Tetragonal MgAu2F8 from first principles

MgAu2F8 was modelled from MgCu2F8 (I422; itself a constructed crystal) by replacing Cu by Au.

The geometry is from HSE06 (VASP, 520 eV cutoff) under symmetry constraints. Single-point runs followed with rSCAN (Quantum ESPRESSO). Values from r2SCAN (VASP) and the machine-learned potential PET-MAD-S 1.6 follow a separate relaxation.

Computing times, on virtual CPUs of a shared Intel Xeon server
Method | k-points | One run
HSE06 (VASP) | 3×3×3 | not given
r2SCAN (VASP) | 7×7×7 | not given
rSCAN (Quantum ESPRESSO) | 7×7×7 | 8 min on 12 CPUs
B3PW91 (VASP) | 4×4×4 | not given
PET-MAD-S 1.6 | n/a | under 1 s on 1 CPU
One run is the wall time to compute the 11-atom cell from scratch, at fixed geometry with those k-points, plus any analysis of its bands, orbitals and charges, which differs between methods. Semilocal runs correct the energies, forces and stresses of HSE06 (VASP) for a coarse k-mesh, and a single run's time leaves them out.

A machine-learned potential finds that this structure, once disturbed, distorts and gains at least 51 meV per atom. Optical values are for the mean permittivity over polarisations, from direct transitions, broadened by 0.1 eV or more, and lack excitons, local fields and phonons. They have a k-mesh of their own (14×14×14), which can leave them a few per cent off. The onset of absorption is not the band gap. In tests on known crystals, it was typically 23% too low in PBEsol and 8% too low in r2SCAN. For HSE06 they come from its own bands, often on a coarser mesh. In tests on transparent crystals, the index at 589 nm was typically 11% too high in PBEsol and 6% too high in r2SCAN, and 3 or 4% off with the hybrid HSE06. The HSE06 k-mesh is coarse, which can put its gap about 0.05 eV off.

Property | HSE06 | r2SCAN | PET-MAD-S 1.6 | rSCAN
Band gap (eV) | 3.89 | 2.06 | n/a | 2.24
Formation energy (eV/atom) | −1.708 | −1.859 | −1.864 | n/a
Volume per atom (Å³) | 13.67 | 13.25 | 13.35 | n/a
Onset of strong absorption (10 per μm), in eV | n/a | 4.35 | n/a | n/a
Reflectance at 589 nm (%) | 5.7 | 9.3 | n/a | n/a
Refractive index at 589 nm | 1.62 | 1.88 | n/a | n/a

In HSE06 the gap is direct. Local-orbital LDA in the program SIESTA disagrees on the volume per atom, giving 12.15 Å³.

At 0 K, PET-MAD-S 1.6 finds it unstable against strain.

data_MgAu2F8
_symmetry_space_group_name_H-M 'I422'
_symmetry_Int_Tables_number 97
_cell_length_a 5.484
_cell_length_b 5.484
_cell_length_c 9.999
_cell_angle_alpha 90
_cell_angle_beta 90
_cell_angle_gamma 90
loop_
_atom_site_label
_atom_site_fract_x
_atom_site_fract_y
_atom_site_fract_z
F1 0.3038 0.1587 0.1146
Mg1 0 0 0
Au1 0 0.5 0.25

Mg has 8 F at 2.20 Å; Au has 4 F at 1.94 Å.